Relaxed structures from a DFT study of an N vacancy near the interface of Si3N4 on the polar faces of GaN

They can include metastable forms and reference structures, such as a clean host or a free molecule. Learned potentials proposed many of the starting structures, and made any amorphous part.

A periodic cell (Ga150H42N291Si100, charge -1), relaxed in HSE06:
583
Lattice="11.0371 11.4701 0 -11.9201 11.4701 0 -0.2932 -0.2245 23.9293" pbc="T T T"
H 7.257 10.281 0.028
H -4.346 10.355 0.021
N -1.612 12.556 0.249
N 0.036 6.615 0.539
N 9.726 12.698 0.451
N -0.411 18.083 0.547
N -2.295 4.407 0.686
N -2.726 15.854 0.678
N 0.77 3.562 0.84
N 2.183 8.84 0.838
N -0.913 9.597 0.778
N -7.142 11.106 0.797
N 4.323 11.082 0.775
N 1.294 11.873 0.843
N 6.555 13.434 0.821
N 3.398 14.182 0.833
N 0.323 15.026 0.818
N -5.783 16.454 0.769
N 5.687 16.451 0.76
N -1.375 21.096 0.8
N 3.063 5.767 0.888
N -3.174 7.361 0.929
N -6.212 8.083 0.905
N 5.274 8.074 0.906
N -10.22 11.901 0.873
N -8.053 14.183 0.851
N 2.613 17.246 0.887
N -3.609 18.81 0.938
N 1.735 20.327 0.853
N -4.071 10.418 0.992
N 7.427 10.392 1.015
N -4.819 13.486 0.96
Ga -2.231 10.949 1.247
Ga 9.238 10.963 1.326
Ga -0.013 13.118 1.301
Ga -2.977 13.822 1.34
Ga 8.299 13.97 1.257
Ga 0.411 1.677 1.368
Ga -0.523 4.869 1.418
Ga 4.759 6.258 1.426
Ga 1.786 7.019 1.371
Ga -1.339 7.826 1.355
Ga 0.855 10.169 1.389
Ga 5.247 14.643 1.408
Ga -0.998 16.291 1.443
Ga 4.307 17.737 1.42
Ga 1.331 18.492 1.374
Ga -1.781 19.291 1.357
Ga 0.405 21.65 1.403
Ga 2.596 4.075 1.478
Ga -3.637 5.567 1.456
Ga 3.926 9.334 1.497
Ga -7.551 9.353 1.507
Ga 6.099 11.734 1.45
Ga -5.343 11.789 1.521
Ga -8.527 12.375 1.47
Ga 2.956 12.364 1.462
Ga -6.188 14.656 1.457
Ga 2.13 15.549 1.461
Ga -4.055 16.998 1.466
Ga -4.475 8.633 1.558
Ga 7.01 8.6 1.571
N -2.264 10.914 3.249
N 0.35 1.739 3.345
N -0.523 4.833 3.339
N -1.378 7.845 3.314
N 9.22 10.934 3.306
N -0.04 13.199 3.296
N 8.352 13.978 3.275
N -1.823 19.305 3.321
N 2.546 4.005 3.419
N -3.614 5.558 3.378
N 4.792 6.335 3.396
N 1.681 7.089 3.356
N -7.567 9.385 3.426
N 3.907 9.37 3.416
N 0.817 10.116 3.361
N 6.095 11.666 3.404
N -8.449 12.421 3.421
N 3.044 12.418 3.41
N 5.203 14.737 3.369
N -6.328 14.769 3.401
N 2.107 15.474 3.406
N -1.062 16.232 3.369
N -4.08 17.028 3.386
N 4.363 17.796 3.391
N 1.217 18.544 3.362
N 0.367 21.589 3.374
N -4.484 8.635 3.464
N 7 8.614 3.475
N -5.349 11.76 3.467
Ga -1.903 12.805 3.675
Ga 0.786 3.511 4.003
Ga -2.279 4.274 3.981
Ga 3.01 5.808 3.987
Ga -0.062 6.604 4.019
Ga -3.137 7.35 4.012
Ga 2.118 8.861 4.021
Ga -0.955 9.662 3.964
Ga 7.455 10.425 4.012
Ga -4.016 10.461 4.009
Ga -10.24 11.917 3.993
Ga 1.239 11.917 3.977
Ga 9.645 12.705 3.995
Ga 6.563 13.469 3.955
Ga -8.045 14.211 4.05
Ga 3.443 14.209 4.024
Ga 0.325 14.966 3.984
Ga -5.846 16.521 4.038
Ga 5.65 16.506 4.019
Ga 2.567 17.274 3.978
Ga -0.54 18.017 4.02
Ga -3.576 18.791 4.024
Ga 1.673 20.323 4.025
Ga -1.394 21.103 3.982
Ga -6.252 8.095 4.06
Ga 5.223 8.091 4.065
Ga -7.111 11.191 4.076
Ga 4.345 11.16 4.06
Ga -4.86 13.634 4.067
Ga -2.909 15.591 4.063
N -1.869 12.727 5.837
N -2.276 4.278 5.934
N -0.962 9.657 5.927
N 6.557 13.46 5.93
N 0.355 14.986 5.945
N 2.571 17.275 5.947
N -1.402 21.114 5.944
N -1.396 1.224 5.96
N 0.791 3.513 5.961
N 3.007 5.808 5.956
N -0.079 6.587 5.966
N -3.146 7.348 5.956
N -6.259 8.098 5.996
N 5.217 8.102 6
N 2.122 8.877 5.971
N -4.039 10.419 5.963
N 7.446 10.417 5.965
N -7.151 11.158 6.017
N 4.335 11.163 6.004
N -10.244 11.927 5.969
N 1.234 11.929 5.953
N -4.966 13.46 6.037
N -8.044 14.217 6.001
N 3.451 14.216 5.976
N -2.724 15.767 6.015
N -5.825 16.512 5.985
N 5.664 16.506 5.962
N -0.52 18.049 5.968
N -3.591 18.818 5.969
N 1.679 20.342 5.974
Ga 0.37 1.732 6.626
Ga -2.726 2.495 6.583
Ga 2.557 4.029 6.609
Ga -0.513 4.794 6.593
Ga -3.605 5.559 6.561
Ga 4.767 6.308 6.61
Ga 1.699 7.09 6.594
Ga -1.389 7.891 6.594
Ga -4.48 8.634 6.575
Ga 6.995 8.628 6.582
Ga -7.595 9.37 6.614
Ga 3.884 9.376 6.614
Ga -10.679 10.148 6.621
Ga 0.796 10.157 6.608
Ga 9.208 10.91 6.612
Ga -2.271 10.956 6.555
Ga -5.378 11.676 6.62
Ga 6.109 11.682 6.599
Ga -8.486 12.436 6.634
Ga 2.988 12.44 6.614
Ga -0.111 13.201 6.562
Ga -3.174 13.96 6.585
Ga -6.28 14.729 6.632
Ga 5.221 14.716 6.587
Ga 2.118 15.491 6.59
Ga -0.954 16.257 6.596
Ga -4.057 17.033 6.594
Ga 4.331 17.772 6.596
Ga 1.257 18.551 6.589
Ga -1.828 19.342 6.605
N -2.728 2.499 8.538
N -0.499 4.794 8.546
N -3.608 5.567 8.5
N -6.699 6.29 8.546
N 1.706 7.091 8.538
N -1.381 7.908 8.547
N -4.49 8.628 8.522
N 6.987 8.631 8.529
N -2.272 10.92 8.543
N 5.218 14.709 8.541
N -4.06 17.044 8.53
N 1.266 18.558 8.535
N 0.379 1.729 8.601
N 2.562 4.023 8.569
N 4.773 6.295 8.559
N -7.597 9.355 8.557
N 3.883 9.36 8.555
N -10.671 10.148 8.595
N 0.807 10.149 8.583
N 9.206 10.91 8.575
N -5.386 11.658 8.584
N 6.098 11.668 8.563
N -8.485 12.437 8.591
N 2.995 12.439 8.572
N -0.071 13.198 8.564
N -3.171 13.965 8.552
N -6.276 14.718 8.58
N 2.127 15.489 8.553
N -0.934 16.263 8.555
N -1.821 19.374 8.558
Ga -2.284 4.303 9.127
Ga -0.066 6.606 9.136
Ga -3.153 7.357 9.118
Ga -6.252 8.083 9.139
Ga 5.224 8.086 9.146
Ga -2.725 15.77 9.124
Ga -0.503 18.069 9.141
Ga -3.595 18.829 9.132
Ga -1.401 1.229 9.194
Ga 0.821 3.517 9.243
Ga -5.36 5.019 9.153
Ga 3.001 5.804 9.206
Ga -9.354 8.856 9.221
Ga 2.123 8.863 9.216
Ga -4.036 10.401 9.181
Ga 7.434 10.4 9.19
Ga -7.17 11.138 9.186
Ga 4.309 11.145 9.173
Ga -1.842 12.701 9.185
Ga -4.939 13.45 9.186
Ga 6.543 13.452 9.185
Ga -8.041 14.222 9.231
Ga 3.446 14.223 9.207
Ga 0.381 14.978 9.225
Ga -5.808 16.495 9.178
Ga 2.562 17.269 9.194
Ga -0.947 9.688 9.263
Ga -10.224 11.911 9.286
Ga 1.248 11.919 9.258
Ga -1.383 21.147 9.284
N -3.14 7.374 11.035
N -3.581 18.849 11.047
N -1.422 1.243 11.135
N -2.287 4.338 11.053
N -5.342 4.982 11.106
N -0.067 6.635 11.058
N -6.237 8.044 11.078
N 5.241 8.046 11.084
N -7.207 11.088 11.124
N 4.275 11.091 11.112
N -1.861 12.712 11.131
N -2.727 15.811 11.055
N -5.787 16.456 11.127
N 2.559 17.272 11.143
N -0.506 18.105 11.063
N 0.821 3.529 11.241
N 2.998 5.803 11.153
N -9.34 8.831 11.181
N 2.14 8.832 11.175
N -4.051 10.392 11.157
N 7.424 10.394 11.162
N 1.268 11.897 11.246
N -4.935 13.431 11.161
N 6.546 13.432 11.154
N -8.035 14.225 11.186
N 3.45 14.227 11.165
N 0.384 14.996 11.23
N -0.932 9.742 11.307
N -10.211 11.895 11.268
N -1.373 21.211 11.321
Ga -0.525 4.868 11.65
Ga -0.964 16.334 11.646
Ga -2.711 2.563 11.697
Ga -3.613 5.621 11.714
Ga -6.686 6.248 11.702
Ga 4.79 6.251 11.716
Ga -1.394 7.898 11.727
Ga -4.484 8.585 11.701
Ga 6.993 8.586 11.71
Ga -7.554 9.277 11.749
Ga 3.925 9.28 11.747
Ga -5.447 11.626 11.716
Ga 6.029 11.628 11.715
Ga -3.152 14.033 11.691
Ga -4.052 17.091 11.72
Ga -1.833 19.365 11.736
Ga 0.346 1.712 11.848
Ga 1.666 7.054 11.814
Ga -0.094 13.182 11.838
Ga -6.261 14.684 11.778
Ga 5.218 14.686 11.768
Ga 1.228 18.52 11.817
Ga 2.598 4.053 11.929
Ga -2.354 11.001 11.856
Ga 9.123 11 11.862
Ga -8.437 12.429 11.87
Ga 3.039 12.432 11.851
Ga 2.158 15.521 11.916
Ga -10.556 10.102 12.008
Ga 0.923 10.106 11.991
H 0.204 1.521 13.392
H 3.294 12.579 13.435
H -0.229 12.99 13.383
N -2.532 2.946 13.55
H -8.18 12.577 13.454
N -2.977 14.418 13.546
N -0.684 5.192 13.585
N -3.396 5.766 13.63
N -6.463 6.09 13.598
N 5.011 6.091 13.612
N -1.488 7.808 13.626
N -4.499 8.269 13.592
N 6.982 8.271 13.6
N -5.813 11.479 13.554
N 5.667 11.48 13.551
N -1.123 16.664 13.585
N -3.835 17.239 13.637
N -1.927 19.281 13.634
N 1.394 7.126 13.739
N -7.425 8.669 13.743
N 4.058 8.668 13.743
N 0.955 18.596 13.742
N 2.948 4.272 13.806
N 2.509 15.743 13.796
N 1.575 9.807 13.947
N -2.896 11.467 13.936
N 8.586 11.465 13.94
N -6.347 14.593 13.879
N 5.136 14.594 13.868
H -0.017 4.53 14.005
N -9.916 9.809 13.965
H -0.455 16.002 14.004
Si -2.324 4.567 14.077
Si -3.082 7.407 14.147
H -7.216 9.602 14.126
H 4.262 9.602 14.126
H -5.376 14.847 14.094
H 6.106 14.848 14.082
Si -2.764 16.036 14.077
Si -5.987 7.598 14.191
Si 5.495 7.599 14.198
Si -3.52 18.878 14.154
Si -0.223 6.829 14.261
Si -0.663 18.3 14.265
Si -7.37 16.107 14.366
Si 4.112 16.109 14.354
H 0.455 2.652 14.465
Si 2.383 8.33 14.478
H -2.155 10.972 14.48
H 9.323 10.97 14.488
H 0.021 14.126 14.455
Si 1.938 19.802 14.484
Si -4.518 11.178 14.623
Si 6.961 11.177 14.622
Si -6.311 12.803 14.587
Si 5.171 12.805 14.585
Si -3.078 13.183 14.707
Si 8.402 13.182 14.714
N 0.556 3.395 15.159
Si 0.911 10.592 15.24
N 0.122 14.865 15.154
Si 2.178 3.905 15.277
Si -10.579 10.591 15.261
N -4.656 12.842 15.288
N 6.823 12.842 15.286
Si 1.742 15.379 15.269
N -10.393 12.268 15.515
N 1.096 12.268 15.494
N -2.27 4.319 15.744
N -0.792 10.64 15.654
N -2.708 15.786 15.742
N -1.243 22.114 15.684
N 2.935 14.21 15.842
N -1.371 1.832 15.909
N -5.787 7.643 15.901
N 5.697 7.642 15.908
N -3.013 7.846 15.854
N -4.888 10.169 15.926
N 6.592 10.17 15.926
N -7.258 11.933 15.907
N 4.225 11.934 15.902
N -1.806 13.302 15.892
N -8.553 14.207 15.853
N -3.45 19.321 15.861
N -0.392 6.774 16.009
N -0.83 18.251 16.015
N -7.219 16.294 16.096
N 4.266 16.299 16.084
Si -0.862 3.456 16.173
N -8.674 8.037 16.173
N 2.809 8.032 16.168
Si -1.297 14.925 16.166
Si -0.094 0.8 16.287
Si -0.527 12.268 16.258
Si -8.894 12.644 16.285
Si 2.589 12.647 16.272
H -2.433 5.104 16.358
N 1.95 5.248 16.407
Si -4.442 8.581 16.435
Si 7.04 8.584 16.439
H -2.866 16.574 16.355
N 1.513 16.72 16.404
Si -1.673 7.573 16.892
Si -7.1 7.926 16.9
Si 4.379 7.922 16.901
N -10.188 10.022 16.9
N 1.296 10.021 16.881
Si -6.203 10.862 16.919
Si 5.277 10.863 16.918
Si -2.112 19.047 16.901
Si -7.388 14.804 16.989
Si 4.102 14.808 16.977
H -5.508 13.515 17.069
H 5.982 13.515 17.064
Si 3.444 5.387 17.21
Si 0.492 5.744 17.154
Si 3.01 16.861 17.202
Si 0.055 17.217 17.155
Si -0.358 10.191 17.276
Si -0.802 21.665 17.304
N -7.232 9.574 17.522
N 4.248 9.573 17.517
N -0.409 4.207 17.614
Si -8.965 9.158 17.603
Si 2.514 9.158 17.592
N -0.847 15.682 17.606
N -6.233 13.819 17.723
N 5.254 13.821 17.714
H -4.662 6.044 17.846
H -5.104 17.52 17.846
N -1.165 8.905 17.92
N -9.324 12.819 17.931
N 2.154 12.826 17.914
N -1.615 20.379 17.94
N -0.138 0.312 18.008
N -0.573 11.779 17.971
N -2.073 6.426 18.089
N 4.064 6.693 18.102
N -4.397 8.76 18.148
N -2.515 17.896 18.093
N 3.628 18.165 18.1
N 3.499 3.996 18.208
N 7.088 8.767 18.152
N -5.077 11.584 18.174
N 6.406 11.587 18.174
N 3.073 15.471 18.199
H -9.865 12.076 18.345
H 1.608 12.086 18.328
N 0.608 6.742 18.583
H -3.173 13.615 18.612
N 0.167 18.215 18.587
H 8.293 13.611 18.716
Si -3.542 5.989 18.801
Si -3.985 17.458 18.802
Si -4.108 10.354 18.873
Si 7.372 10.359 18.879
Si -9.237 14.19 18.948
Si 2.253 14.195 18.931
Si -1.856 15.357 19.041
N -1.818 2.205 19.127
Si -1.41 3.887 19.054
N -2.271 13.675 19.073
Si -6.019 12.742 19.155
Si 5.459 12.747 19.153
N -3.114 4.425 19.344
N -9.362 8.842 19.338
N 2.118 8.838 19.325
N -3.561 15.892 19.339
Si -1.104 0.681 19.427
Si -0.904 6.51 19.374
Si -1.547 12.156 19.377
Si -1.345 17.976 19.378
N -2.49 10.667 19.456
N 8.984 10.67 19.499
Si -1.362 9.296 19.62
Si -1.807 20.762 19.642
Si -4.973 8.12 19.717
Si 6.512 8.12 19.719
Si 4.284 6.271 19.823
Si 3.84 17.743 19.823
Si 1.609 7.26 19.933
Si 1.165 18.731 19.941
N 1.314 3.024 19.976
N -6.934 11.394 19.96
N 4.551 11.39 19.952
N 0.891 14.505 19.957
N -0.537 4.974 20.075
N -8.086 13.75 20.12
N 3.41 13.742 20.095
N -0.98 16.437 20.068
N -3.973 6.858 20.249
N -6.488 16.364 20.173
N 4.992 16.368 20.177
N -4.415 18.325 20.25
N 2.57 5.856 20.269
N -1.576 7.774 20.308
N -6.579 7.919 20.27
N 4.905 7.919 20.267
N -4.832 9.745 20.313
N 6.65 9.748 20.317
N 2.13 17.329 20.268
N -2.018 19.238 20.319
Si -4.361 4.045 20.441
N -5.512 13.94 20.369
N 5.972 13.947 20.363
Si -4.802 15.511 20.443
N -9.771 11.785 20.515
N 1.716 11.784 20.487
Si 1.134 4.653 20.615
N -0.016 9.887 20.568
Si -9.751 10.058 20.583
Si 1.728 10.059 20.565
Si 0.694 16.124 20.61
N -0.46 21.357 20.586
Si -6.688 9.734 20.807
Si 4.793 9.733 20.8
Si -8.136 12.191 20.812
Si 3.346 12.188 20.797
Si -7.015 14.827 20.763
Si 4.466 14.825 20.756
Si 0.703 13.068 21.024
N -0.477 0.931 21.146
Si 1.143 1.597 21.065
H -0.372 10.713 21.064
N -0.909 12.409 21.056
H -0.818 22.168 21.104
Si -2.777 7.376 21.466
N 0.699 7.356 21.544
H 0.154 8.215 21.493
Si -3.219 18.83 21.475
H -0.291 19.678 21.501
N 0.257 18.821 21.55
N -8.327 9.888 21.677
N 3.149 9.882 21.661
Si -4.203 10.096 21.911
Si 7.272 10.084 21.917
N -3.548 11.752 22.056
H -4.36 12.365 22.144
N -4.112 4.301 22.177
N 7.938 11.742 22.156
N -4.552 15.763 22.174
N 0.78 4.823 22.322
N -3.265 8.746 22.316
N 8.209 8.735 22.32
N 0.338 16.289 22.316
N -1.928 6.024 22.358
N -5.937 10.142 22.4
N 5.539 10.141 22.397
Si -2.077 12.683 22.442
N -7.393 15.096 22.418
N 4.075 15.092 22.409
N -2.371 17.481 22.358
Si -1.664 1.252 22.514
N 1.689 2.297 22.547
N -1.35 3.028 22.531
H 7.134 12.284 22.488
N -7.828 12.406 22.484
N 3.641 12.401 22.47
N 1.234 13.759 22.521
N -1.79 14.483 22.493
H -5.992 6.109 22.56
H 5.498 6.105 22.565
Si -0.163 6.227 22.645
Si -0.608 17.688 22.653
Si -2.505 4.394 22.841
Si -2.943 15.835 22.845
Si 5.342 16.184 22.94
Si 0.389 3.347 23.049
Si -7.404 10.829 22.974
Si 4.061 10.821 22.956
Si 2.981 13.863 23.043
Si -0.071 14.808 23.027
Si -6.122 16.181 22.952
Si -8.475 13.872 23.061
H 1.945 8.618 23.748
H -1.255 9.362 23.688
H -1.738 20.854 23.711
H -3.515 7.298 23.849
H -6.472 7.914 23.817
H 5.022 7.9 23.818
H 1.498 20.102 23.763
H -3.952 18.73 23.858
